Relaxed point defects in ThCa2BrF5 (R-3m)

Each is one defect in a periodic cell, named by the atoms that it adds and removes. Nearby atoms may have rearranged, and its site needn't be the most stable one. Unless it was free, the lattice is the bulk crystal's, which may come from another functional.

One Th vacancy (Br14Ca28F70Th13, net moment 0.1 μB), relaxed in r2SCAN+rVV10:
125
Lattice="-7.6886 -6.6586 0 -1.9222 9.9878 0 -23.0659 -4.439 -23.6244" pbc="T T T"
F -30.769 -6.673 -22.844
F -26.922 -6.662 -22.838
F -28.852 -3.334 -22.839
F -25.004 -3.338 -22.848
F -30.771 -0.006 -22.843
F -26.923 -0.01 -22.839
F -25.001 3.32 -22.845
Ca -28.849 -5.557 -22.075
Ca -25.002 -5.556 -22.074
Ca -30.77 -2.226 -22.073
Ca -26.927 -2.23 -22.07
Ca -23.082 -2.227 -22.074
Ca -28.846 1.104 -22.071
Ca -25 1.099 -22.071
F -28.847 -7.777 -21.286
F -26.925 -4.446 -21.286
F -23.081 -4.447 -21.288
F -28.848 -1.115 -21.286
F -25.004 -1.12 -21.285
F -26.922 2.211 -21.287
F -23.082 2.211 -21.286
F -26.924 -8.885 -19.717
F -25.003 -5.557 -19.72
F -26.927 -2.227 -19.717
F -23.081 -2.227 -19.719
F -25.002 1.1 -19.717
F -21.159 1.102 -19.719
F -23.081 4.431 -19.719
Ca -25.002 -7.776 -18.946
Ca -26.925 -4.447 -18.946
Ca -23.081 -4.447 -18.946
Ca -25.003 -1.119 -18.945
Ca -21.159 -1.118 -18.947
Ca -23.081 2.212 -18.946
Ca -21.16 5.542 -18.946
F -23.081 -6.666 -18.088
F -25.003 -3.337 -18.088
F -21.159 -3.338 -18.088
F -26.925 -0.008 -18.086
F -23.081 -0.008 -18.086
F -19.236 -0.008 -18.086
F -21.159 3.321 -18.086
F -23.082 -4.447 -16.667
F -19.237 -4.446 -16.667
F -25.003 -1.119 -16.666
F -21.159 -1.12 -16.667
F -17.314 -1.117 -16.667
F -23.083 2.212 -16.667
F -19.235 2.213 -16.667
Th -23.081 -6.665 -15.458
Th -21.16 -3.338 -15.459
Th -17.314 -3.337 -15.461
Th -23.081 -0.007 -15.462
Th -19.237 -0.008 -15.462
Th -21.159 3.321 -15.463
Th -17.314 3.321 -15.457
Br -19.236 -4.449 -13.397
Br -15.392 -4.446 -13.395
Br -21.158 -1.115 -13.397
Br -17.316 -1.118 -13.394
Br -13.47 -1.117 -13.397
Br -19.239 2.211 -13.395
Br -15.391 2.212 -13.393
Br -15.43 -6.681 -10.16
Br -17.344 -3.374 -10.17
Br -13.45 -3.334 -10.199
Br -11.587 -0.012 -10.174
Br -13.4 3.387 -10.18
Br -15.408 -0.052 -10.135
Br -19.209 0.022 -10.146
Th -15.408 -4.505 -8.195
Th -11.486 -4.471 -8.082
Th -13.512 -1.147 -8.137
Th -9.629 -1.073 -8.078
Th -11.652 2.242 -8.141
Th -9.58 5.526 -8.09
F -9.686 7.727 -7.411
F -13.541 -3.355 -6.992
F -11.526 0.022 -6.981
F -13.444 3.339 -6.981
F -9.615 3.269 -7.032
F -15.288 -0.25 -6.919
F -7.817 0.21 -6.93
F -11.574 -4.44 -5.591
F -9.628 -1.146 -5.571
F -11.538 2.198 -5.569
F -9.665 5.512 -5.586
F -13.392 -1.135 -5.522
F -7.708 2.289 -5.489
F -5.776 -1.11 -5.175
Ca -9.649 -3.362 -4.766
Ca -11.576 -6.693 -4.695
Ca -11.523 -0.036 -4.66
Ca -7.655 -0.019 -4.694
Ca -9.629 3.313 -4.684
Ca -5.797 3.359 -4.666
Ca -7.705 6.707 -4.691
F -9.64 -5.564 -3.933
F -11.525 -2.251 -3.902
F -7.785 -2.282 -3.911
F -9.623 1.088 -3.922
F -5.764 1.193 -3.888
F -7.723 4.48 -3.911
F -5.699 7.72 -3.888
F -7.694 -0.013 -2.351
F -9.627 3.317 -2.356
F -9.645 -3.362 -2.344
F -5.779 -3.314 -2.339
F -3.865 -0.014 -2.344
F -5.79 3.357 -2.325
F -3.833 6.631 -2.321
Ca -7.714 -2.236 -1.584
Ca -3.854 -2.227 -1.565
Ca -9.616 1.097 -1.569
Ca -5.782 1.107 -1.569
Ca -1.945 1.101 -1.579
Ca -7.707 4.447 -1.568
Ca -3.85 4.422 -1.559
F -7.707 -4.452 -0.79
F -5.784 -1.113 -0.78
F -1.93 -1.119 -0.79
F -7.706 2.216 -0.789
F -3.868 2.204 -0.78
F -1.925 5.534 -0.781
F -5.781 5.551 -0.777
